Relaxed structures from a DFT study of these cases:
- Pt in place of one W atom in the top plane of the W(100) surface
- Pt in place of one W atom 1.5 Å below the W(100) surface
- Pt in place of one W atom 3.1 Å below the W(100) surface
- Pt in place of one W atom 4.6 Å below the W(100) surface

They can include metastable forms, forms that only their symmetry keeps from distorting, and reference structures, such as a clean host or a free molecule. Many lattices were held, and may come from another functional. Learned potentials proposed many of the starting structures, and made any amorphous part.

A slab (1 Pt and 55 W atoms), relaxed in rev-vdW-DF2 with the first 16 atoms held:
56
Lattice="8.9724 0 0 0 8.9724 0 0 0 23" pbc="T T F"
W 2.243 0 5.5
W 6.729 0 5.5
W 0 2.243 5.5
W 4.486 2.243 5.5
W 2.243 4.486 5.5
W 6.729 4.486 5.5
W 0 6.729 5.5
W 4.486 6.729 5.5
W 0 0 7.086
W 4.486 0 7.086
W 2.243 2.243 7.086
W 6.729 2.243 7.086
W 0 4.486 7.086
W 4.486 4.486 7.086
W 2.243 6.729 7.086
W 6.729 6.729 7.086
W 0 6.729 8.649
W 0 2.243 8.65
W 4.486 2.243 8.668
W 2.242 4.487 8.653
W 6.73 4.487 8.653
W 4.486 6.729 8.65
W 2.242 8.971 8.653
W 6.73 8.971 8.653
W 0 0.001 10.245
W 0 4.485 10.245
W 2.244 6.729 10.245
W 6.728 6.729 10.245
W 4.486 0.006 10.251
W 2.249 2.243 10.251
W 6.723 2.243 10.251
W 4.486 4.48 10.251
W 0 2.243 11.787
W 4.486 2.243 11.831
W 2.242 4.488 11.805
W 6.73 4.488 11.805
W 0 6.729 11.794
W 4.486 6.729 11.787
W 2.241 8.971 11.805
W 6.731 8.971 11.805
W 2.203 2.243 13.427
W 6.769 2.243 13.427
W 0 4.496 13.442
W 4.485 4.526 13.426
W 2.233 6.729 13.443
W 6.739 6.729 13.442
W 4.486 8.932 13.427
W 0 8.962 13.443
W 2.277 0.036 14.827
W 6.694 0.038 14.828
W 0.001 2.242 14.819
W 2.277 4.452 14.827
W 6.694 4.452 14.827
W 0 6.726 14.825
W 4.489 6.73 14.819
Pt 4.485 2.244 14.86

A slab (1 Pt and 55 W atoms), relaxed in rev-vdW-DF2 with the first 16 atoms held:
56
Lattice="8.9724 0 0 0 8.9724 0 0 0 23" pbc="T T F"
W 2.243 0 5.5
W 6.729 0 5.5
W 0 2.243 5.5
W 4.486 2.243 5.5
W 2.243 4.486 5.5
W 6.729 4.486 5.5
W 0 6.729 5.5
W 4.486 6.729 5.5
W 0 0 7.086
W 4.486 0 7.086
W 2.243 2.243 7.086
W 6.729 2.243 7.086
W 0 4.486 7.086
W 4.486 4.486 7.086
W 2.243 6.729 7.086
W 6.729 6.729 7.086
W 6.729 0.001 8.669
W 4.49 2.243 8.656
W 8.968 2.243 8.656
W 2.243 4.49 8.656
W 6.729 4.485 8.669
W 0.001 6.729 8.669
W 4.485 6.729 8.669
W 2.243 8.968 8.656
W 0.004 0.004 10.248
W 4.482 0.004 10.248
W 2.243 2.243 10.243
W 6.729 2.243 10.241
W 0.004 4.482 10.248
W 4.482 4.482 10.248
W 2.243 6.729 10.241
W 6.729 6.729 10.247
W 2.243 0.044 11.812
W 0.044 2.243 11.812
W 4.442 2.243 11.812
W 2.243 4.442 11.812
W 6.729 4.512 11.823
W 4.512 6.729 11.823
W 8.947 6.729 11.823
W 6.729 8.947 11.823
W 6.729 2.243 13.297
W 2.243 6.729 13.298
W 0.045 0.045 13.445
W 4.44 0.045 13.444
W 0.045 4.441 13.445
W 4.441 4.441 13.444
W 6.729 6.729 13.49
Pt 2.241 2.243 13.893
W 6.726 0.13 14.873
W 4.838 2.242 14.938
W 8.619 2.242 14.939
W 6.726 4.357 14.872
W 2.242 4.839 14.938
W 0.131 6.73 14.873
W 4.36 6.729 14.872
W 2.242 8.621 14.938

A slab (1 Pt and 55 W atoms), relaxed in rev-vdW-DF2 with the first 16 atoms held:
56
Lattice="8.9724 0 0 0 8.9724 0 0 0 23" pbc="T T F"
W 2.243 0 5.5
W 6.729 0 5.5
W 0 2.243 5.5
W 4.486 2.243 5.5
W 2.243 4.486 5.5
W 6.729 4.486 5.5
W 0 6.729 5.5
W 4.486 6.729 5.5
W 0 0 7.086
W 4.486 0 7.086
W 2.243 2.243 7.086
W 6.729 2.243 7.086
W 0 4.486 7.086
W 4.486 4.486 7.086
W 2.243 6.729 7.086
W 6.729 6.729 7.086
W 2.243 0 8.651
W 6.726 0 8.66
W 0.002 2.245 8.654
W 4.482 2.246 8.657
W 2.246 4.486 8.694
W 6.734 4.486 8.65
W 0.003 6.727 8.654
W 4.482 6.726 8.657
W 8.97 0 10.246
W 2.237 2.217 10.236
W 4.524 4.486 10.232
W 8.952 4.486 10.245
W 2.237 6.755 10.237
W 4.482 0 10.253
W 6.727 2.243 10.253
W 6.727 6.729 10.252
W 2.252 0 11.818
W 6.736 0 11.817
W 4.454 2.264 11.823
W 8.961 2.251 11.813
Pt 2.299 4.485 11.832
W 6.753 4.486 11.818
W 4.455 6.708 11.822
W 8.961 6.722 11.813
W 0.034 0 13.401
W 4.513 0 13.423
W 6.695 2.251 13.431
W 6.695 6.72 13.43
W 2.178 2.214 13.452
W 0.022 4.486 13.462
W 4.587 4.486 13.467
W 2.179 6.758 13.452
W 2.501 -0.001 14.917
W 6.988 0 14.897
W 8.75 2.187 14.892
W 4.239 2.254 14.876
W 2.484 4.486 14.861
W 6.986 4.486 14.911
W 4.24 6.717 14.877
W 8.75 6.785 14.891

A slab (1 Pt and 55 W atoms), relaxed in rev-vdW-DF2 with the first 16 atoms held:
56
Lattice="8.9724 0 0 0 8.9724 0 0 0 23" pbc="T T F"
W 2.243 0 5.5
W 6.729 0 5.5
W 0 2.243 5.5
W 4.486 2.243 5.5
W 2.243 4.486 5.5
W 6.729 4.486 5.5
W 0 6.729 5.5
W 4.486 6.729 5.5
W 0 0 7.086
W 4.486 0 7.086
W 2.243 2.243 7.086
W 6.729 2.243 7.086
W 0 4.486 7.086
W 4.486 4.486 7.086
W 2.243 6.729 7.086
W 6.729 6.729 7.086
W 2.246 0.03 8.633
W 2.246 4.456 8.633
W 4.513 6.729 8.637
W 8.936 6.729 8.63
W 6.731 0.003 8.666
W 4.489 2.243 8.666
W 8.967 2.243 8.667
W 6.731 4.483 8.666
W 6.728 2.243 10.25
W 0.028 4.511 10.248
W 4.466 4.509 10.248
Pt 2.217 6.729 10.222
W 6.726 6.729 10.248
W 0.028 8.948 10.248
W 4.466 8.95 10.248
W 2.244 2.243 10.253
W 2.264 0.036 11.847
W 6.744 0.002 11.82
W 4.473 2.243 11.823
W 8.957 2.243 11.816
W 2.263 4.45 11.847
W 6.744 4.484 11.82
W 4.494 6.729 11.85
W 8.921 6.729 11.848
W 0.041 0.003 13.417
W 4.531 0.007 13.425
W 6.696 2.243 13.422
W 0.04 4.483 13.418
W 4.531 4.48 13.424
W 2.207 6.729 13.355
W 6.687 6.73 13.436
W 2.196 2.243 13.452
W 4.244 2.243 14.895
W 8.732 2.242 14.892
W 2.491 4.528 14.897
W 6.98 4.503 14.894
W 4.193 6.729 14.903
W 8.736 6.73 14.892
W 2.491 8.93 14.897
W 6.982 8.956 14.894
